Relaxed structures: GaSb/InAs0.4375Sb0.5625 on GaSb(001)

Each layer is strained to the substrate's lattice, and an alloy is one quasirandom cell.

A superlattice of the two layers (As9Ga24In24Sb39), relaxed in r2SCAN:
96
Lattice="8.6394 0 0 0 8.6394 0 0 0 38.0358" pbc="T T T"
Ga 0.021 4.235 0.743
Ga 4.325 0.002 0.844
Ga 8.636 0.075 0.775
Ga 4.298 4.315 0.807
Sb 2.145 0.013 2.323
Sb 6.497 0.014 2.329
Sb 2.144 4.301 2.322
Sb 6.494 4.304 2.282
Ga 6.48 2.171 3.843
Ga 2.14 6.478 3.822
Ga 6.504 6.468 3.812
Ga 2.159 2.157 3.856
Sb 4.324 6.476 5.323
Sb 4.323 2.162 5.363
Sb 8.636 2.163 5.366
Sb -0.001 6.476 5.363
Ga 8.637 0 6.88
Ga 0 4.32 6.882
Ga 4.321 4.328 6.869
Ga 4.322 8.63 6.866
Sb 2.163 4.322 8.393
Sb 6.477 4.322 8.394
Sb 2.163 8.637 8.395
Sb 6.477 8.636 8.397
Ga 2.162 2.164 9.915
Ga 6.479 2.162 9.914
Ga 2.161 6.476 9.917
Ga 6.479 6.477 9.916
Sb 4.322 2.167 11.434
Sb 8.639 2.166 11.439
Sb 4.321 6.475 11.434
Sb 8.638 6.474 11.434
Ga 4.317 0.001 12.94
Ga 0.003 8.635 12.947
Ga 4.327 4.321 12.965
Ga 8.632 4.325 12.971
Sb 2.164 4.326 14.476
Sb 6.475 4.326 14.509
Sb 2.165 8.637 14.463
Sb 6.475 8.636 14.454
Ga 6.481 2.133 15.998
Ga 2.158 2.158 15.981
Ga 2.177 6.485 15.999
Ga 6.463 6.511 16.017
Sb 0.007 2.133 17.496
Sb 4.311 2.128 17.494
Sb 0.009 6.515 17.494
Sb 4.312 6.507 17.551
In 4.343 4.287 19.218
In 8.622 4.327 19.178
In 0.069 0.001 19.29
In 4.239 0.03 19.324
As 2.139 0.04 20.904
Sb 2.146 4.305 20.887
Sb 6.49 0.023 20.966
Sb 6.501 4.288 20.956
In 2.156 6.58 22.467
In 2.099 2.088 22.565
In 6.582 2.157 22.745
In 6.468 6.472 22.653
As 0.083 2.144 24.257
Sb 4.276 2.149 24.296
Sb 0.06 6.485 24.279
Sb 4.244 6.492 24.293
In 0.091 0.101 25.899
In 0.099 4.209 25.887
In 4.217 0 26.036
In 4.202 4.32 26.019
As 2.109 0.034 27.578
Sb 6.517 0.038 27.574
As 2.107 4.282 27.583
Sb 6.512 4.284 27.58
In 2.078 6.48 29.046
In 2.145 2.155 29.152
In 6.599 6.494 29.253
In 6.474 2.146 29.358
As 0.054 2.142 30.766
As 4.248 2.126 30.76
As 0.086 6.507 30.764
Sb 4.273 6.495 30.778
In 0.04 4.325 32.23
In 0.098 0.006 32.323
In 4.29 4.198 32.347
In 4.201 0.104 32.439
Sb 6.508 0.044 33.993
As 2.109 0.06 34.026
Sb 2.122 4.287 34.046
Sb 6.524 4.266 33.98
In 6.472 6.47 35.643
In 2.155 6.592 35.579
In 2.045 2.075 35.724
In 6.613 2.157 35.788
Sb 0.014 6.492 37.35
As 0.026 2.138 37.422
Sb 4.312 2.142 37.357
Sb 4.296 6.497 37.356
